Relaxed surfaces of WTiO4 (C2/m)

Miller indices refer to the conventional cell with roughly a = 13.6 Å, b = 5.8 Å, c = 6.5 Å, beta = 90.5°. A slab's termination, or an adsorbate's site, needn't be the most stable one. Unless it was free, the lattice is the bulk crystal's, which may come from another functional.

A (100) slab (32 O, 8 Ti and 8 W atoms), relaxed in r2SCAN+rVV10 with the first 20 atoms held:
48
Lattice="5.8038 0 0 0 6.4521 0 0 0 28.0607" pbc="T T F"
Ti 2.902 4.666 12.11
O 1.364 3.499 12.311
O 4.439 3.499 12.311
O 1.585 6.094 12.318
O 4.219 6.094 12.318
W 1.243 1.566 12.364
W 4.56 1.566 12.364
Ti 0 5.029 12.488
O 2.902 1.567 13.671
O 0 1.671 13.909
O 2.902 4.758 14.152
O 0 4.862 14.389
Ti 2.902 1.4 15.572
O 1.317 0.335 15.742
O 4.487 0.335 15.742
O 1.537 2.93 15.75
O 4.266 2.93 15.75
W 1.658 4.863 15.696
W 4.145 4.863 15.696
Ti 0 1.763 15.951
O 0 4.553 7.426
O 2.902 4.97 7.66
O 1.474 0.43 8.731
O 4.33 0.43 8.731
W 1.323 4.938 8.791
W 4.481 4.938 8.791
O 1.48 2.953 8.871
O 4.323 2.953 8.871
Ti 0 1.695 8.98
Ti 2.902 1.697 9.222
O 2.902 4.837 10.178
O 0 4.928 10.31
O 0 1.574 10.796
O 2.902 1.629 11.041
O 0 4.8 17.019
O 2.902 4.856 17.265
O 2.902 1.501 17.75
O 0 1.592 17.883
Ti 0 4.733 18.838
Ti 2.902 4.734 19.08
O 1.422 3.476 19.19
O 4.382 3.476 19.19
W 1.579 1.491 19.27
W 4.225 1.491 19.27
O 1.428 5.999 19.33
O 4.375 5.999 19.33
O 0 1.459 20.401
O 2.902 1.876 20.635

A (31-1) slab (64 O, 16 Ti and 16 W atoms), relaxed in r2SCAN+rVV10 with the first 36 atoms held:
96
Lattice="8.6784 0 0 2.8528 9.3726 0 0 0 26.9941" pbc="T T F"
O 3.669 2.155 11.319
O 3.478 4.845 11.461
Ti 1.535 4.711 11.622
W 4.457 0.365 11.695
O 8.318 5.107 11.746
O 8.419 7.94 11.705
O 1.276 0.85 12.126
Ti 8.059 1.245 12.25
W 5.136 5.592 12.176
O 4.028 7.389 12.167
O 6.116 1.112 12.411
O 5.925 3.802 12.553
O 10.394 6.197 12.878
W 2.794 1.641 13.033
O 1.611 3.395 12.973
Ti 8.543 6.642 13.098
O 6.493 6.508 13.214
O 6.401 9.21 13.38
O 10.843 9.098 13.614
O 7.898 2.428 13.78
Ti 5.848 2.293 13.896
O 4.102 5.541 14.022
W 2.918 7.294 13.961
O 3.997 2.738 14.116
O 8.466 5.133 14.441
O 8.275 7.823 14.583
Ti 6.332 7.69 14.744
O 1.684 1.546 14.827
W 9.254 3.343 14.818
O 4.437 8.086 14.868
O 6.073 3.828 15.248
O 5.972 0.995 15.289
W 9.933 8.57 15.299
Ti 4.177 4.224 15.372
O 2.235 4.09 15.533
O 10.722 6.78 15.675
O 1.296 2.7 7.262
O 9.903 6.056 7.319
O 4.298 2.03 7.511
O 6.505 6.288 7.506
O 5.915 9.041 7.871
W 2.574 1.503 8.003
Ti 8.176 5.88 8.03
O 7.535 1.951 8.152
O 10.324 8.551 8.268
Ti 5.801 1.777 8.615
W 2.409 6.727 8.634
O 3.349 4.959 8.731
Ti 6.052 7.528 8.852
W 9.119 2.576 9.019
O 8.024 4.413 9.091
O 4.141 7.479 9.108
O 7.971 7.312 9.176
O 1.247 0.841 9.35
O 5.576 3.286 9.635
O 5.578 0.48 9.872
Ti 3.65 3.663 9.9
W 9.603 8.095 9.965
O 1.592 3.517 10.182
O 10.208 6.165 10.256
O 5.973 6.062 10.402
O 5.994 8.797 10.622
Ti 3.997 8.623 10.74
O 7.922 2.534 10.853
W 6.805 4.325 10.853
O 10.831 9.154 10.989
O 6.413 9.154 16.005
W 7.586 4.61 16.141
O 6.469 6.401 16.141
Ti 1.715 0.312 16.254
O 8.397 0.138 16.372
O 8.418 2.873 16.592
O 4.183 2.77 16.738
O 4.121 5.418 16.812
W 4.788 0.84 17.029
Ti 2.062 5.272 17.094
O 8.813 8.455 17.122
O 8.815 5.649 17.359
O 4.465 8.094 17.645
O 6.42 1.623 17.818
O 1.572 1.456 17.886
O 6.367 4.522 17.904
W 5.272 6.359 17.975
Ti 8.339 1.407 18.142
O 2.363 3.977 18.264
W 3.304 2.209 18.36
Ti 8.59 7.158 18.379
O 4.067 0.385 18.726
O 6.855 6.984 18.842
Ti 6.215 3.055 18.964
W 3.138 7.432 18.991
O 11.329 9.267 19.123
O 7.886 2.647 19.488
O 10.093 6.905 19.483
O 4.488 2.879 19.676
O 4.417 6.236 19.732

A (311) slab (64 O, 16 Ti and 16 W atoms), relaxed in r2SCAN+rVV10 with the first 36 atoms held:
96
Lattice="8.6784 0 0 -2.8597 9.3768 0 0 0 27.1225" pbc="T T F"
O 5.918 6.256 11.292
O 6.066 3.565 11.444
O 2.084 0.412 11.736
O 2.228 3.293 11.719
W -1.886 7.993 11.725
Ti 4.171 3.46 11.845
Ti 1.528 7.229 12.157
O 6.474 0.9 12.265
W 7.584 2.696 12.277
O 3.471 7.396 12.283
O -0.367 7.123 12.558
O -0.219 4.432 12.71
Ti 1.96 1.864 12.968
O 4.01 1.987 13.097
O 4.095 4.87 13.097
W 5.13 6.716 13.062
O 0.109 1.665 13.423
O 6.039 8.423 13.511
O 1.597 8.663 13.612
O 1.709 6.043 13.7
O 6.401 2.838 14.025
O 6.486 5.722 14.025
W 5.366 0.993 14.06
Ti -0.142 5.845 14.154
O 2.037 3.277 14.412
O 2.185 0.586 14.564
O 7.025 0.313 14.84
W 2.911 5.013 14.846
O 4.021 6.809 14.857
Ti 0.289 0.48 14.966
Ti 6.325 4.249 15.278
O -0.411 4.416 15.404
O -0.267 7.297 15.386
W 0.843 9.093 15.398
O 4.43 4.143 15.679
O 4.578 1.452 15.831
O 3.601 2.356 7.314
O 3.642 5.609 7.297
O 0.136 2.04 7.55
O 5.239 8.664 7.815
Ti 1.912 2.33 8.102
W 4.761 6.856 8.106
O 6.509 6.123 8.16
O 1.234 6.264 8.23
O 1.137 9.185 8.287
W 4.742 1.618 8.655
O 5.682 3.392 8.732
Ti 8.269 0.855 8.829
Ti -0.41 6.401 8.915
O 1.534 0.874 9.173
O 1.729 3.81 9.168
W 2.82 5.636 9.157
O 6.386 0.768 9.319
O 3.588 7.422 9.54
Ti 5.888 4.815 9.738
O -0.77 4.928 9.95
W 3.224 0.292 9.963
O -0.672 7.818 9.985
O 3.938 4.7 10.34
O 4.125 2.042 10.463
O -0.334 2.261 10.455
O 5.579 8.982 10.523
O 1.542 5.825 10.855
W 0.588 3.917 10.967
O 1.73 8.712 10.961
Ti 3.773 8.856 11.044
Ti 3.863 8.229 16.079
W 1.229 3.792 16.156
O 5.906 8.373 16.161
O 0.276 1.884 16.267
O 2.057 8.104 16.599
O 2.152 5.448 16.668
O 6.371 5.667 16.659
O 6.558 3.009 16.782
O -0.37 9.268 17.138
O 2.587 2.781 17.173
W -1.407 7.417 17.16
Ti 4.608 2.893 17.384
O 6.907 0.287 17.582
O 4.11 6.941 17.803
O 0.284 6.835 17.95
W 7.675 2.073 17.966
O 0.088 3.898 17.955
Ti 2.228 1.308 18.208
Ti 2.227 6.854 18.294
O 4.814 4.317 18.39
W 5.754 6.09 18.468
O -2.179 7.901 18.835
O 0.584 1.445 18.893
W 5.735 0.853 19.017
O 3.987 1.585 18.962
Ti -0.095 5.379 19.021
O 2.397 8.422 19.307
O 1.681 5.669 19.573
O 6.854 2.099 19.826
O 6.895 5.353 19.809

A (221) slab (80 O, 20 Ti and 20 W atoms), relaxed in r2SCAN+rVV10 with the first 40 atoms held:
120
Lattice="7.3766 0 0 -2.2752 13.9652 0 0 0 26.3389" pbc="T T F"
O 3.808 1.568 11.347
O -0.393 4.989 11.346
O 4.899 7.183 11.338
O 0.686 10.706 11.346
O 6.255 0.14 11.464
O 2.048 3.614 11.495
O 2.602 8.611 11.494
O -1.636 12.066 11.573
O 2.694 6.137 12.3
O 1.285 0.623 12.379
O 4.455 4.097 12.409
O -1.544 9.592 12.38
O 6.902 2.67 12.527
O 0.372 7.497 12.528
O 3.536 11.02 12.535
O 1.451 13.214 12.528
Ti 3.018 1 13.025
Ti 6.203 4.537 13.037
W 5.829 7.755 12.997
W 1.627 11.323 12.99
W 6.804 0.918 13.349
W 2.601 4.486 13.342
Ti 2.228 7.704 13.302
Ti 5.413 11.24 13.314
O 4.895 1.22 13.803
O 0.682 4.743 13.811
O 1.529 9.57 13.812
O 4.704 12.992 13.811
O 3.976 8.143 13.93
O 2.598 2.648 13.959
O 5.737 6.103 14.038
O -0.231 11.617 13.96
O 2.69 0.175 14.766
O 5.828 3.629 14.845
O -0.995 8.626 14.844
O 2.176 12.1 14.875
O 0.368 1.534 14.993
O 3.532 5.057 15.001
O 1.447 7.251 14.993
O 4.623 10.673 14.992
O 5.137 3.915 7.334
O -1.417 9.028 7.266
O 1.8 0.526 7.43
O 2.886 5.48 7.422
O 3.885 10.997 7.529
O 0.871 7.444 7.642
O 1.408 12.611 7.606
O 6.874 2.053 7.744
Ti 3.076 12.63 8.178
Ti 1.174 2.105 8.279
W 4.543 9.438 8.298
Ti 4.653 5.383 8.379
W 1.427 5.88 8.407
Ti 0.292 9.125 8.393
W 5.062 2.452 8.508
W -0.406 12.932 8.472
O -0.342 11.025 8.649
O 3.09 2.589 8.835
O 3.996 7.73 8.826
O 4.995 13.096 8.832
O 4.966 0.562 8.899
O 0.925 4.076 8.937
O 6.192 6.072 9.079
O 1.906 9.63 9.099
O 2.721 12.092 9.887
O 0.777 1.607 10.037
O -0.456 8.606 10.044
O 5.893 2.996 10.132
O 3.73 5.18 10.063
O 4.414 10.142 10.092
O 0.424 13.497 10.099
O 1.248 6.571 10.17
Ti 3.133 6.974 10.449
W 3.922 3.338 10.526
Ti -1.075 10.506 10.479
W -1.53 13.663 10.568
Ti 2.268 13.735 10.828
Ti 0.339 3.331 10.857
W -0.599 6.868 10.902
W 2.563 10.387 10.901
W 5.867 1.853 15.438
W 1.653 5.372 15.437
Ti 0.715 8.91 15.482
Ti 3.887 12.471 15.51
W 4.508 8.903 15.813
W 0.308 12.543 15.771
Ti 2.129 1.734 15.86
Ti 5.298 5.266 15.89
O 4.017 2.098 16.247
O -0.194 5.669 16.169
O 2.537 9.245 16.207
O -1.645 12.709 16.24
O 1.51 3.634 16.295
O 4.7 7.06 16.276
O 0.277 10.633 16.302
O 5.709 0.148 16.451
O 6.525 2.61 17.24
O 2.239 6.169 17.259
O 0.129 8.165 17.402
O 3.465 11.678 17.44
O 4.435 4.51 17.513
O 5.341 9.651 17.504
O 1.161 13.11 17.506
O 1.396 1.215 17.69
W 3.369 9.788 17.831
Ti 0.762 3.115 17.945
W -0.373 6.36 17.932
W -0.815 13.274 17.867
W 3.887 2.802 18.041
Ti 3.777 6.858 17.96
Ti -0.12 10.135 18.06
Ti 3.08 13.575 18.161
O 1.557 10.187 18.595
O 0.183 4.797 18.697
O 4.747 13.594 18.732
O 4.546 1.243 18.81
O 5.545 6.76 18.917
O -0.746 11.714 18.909
O 3.294 8.325 19.005
O 2.471 3.212 19.072
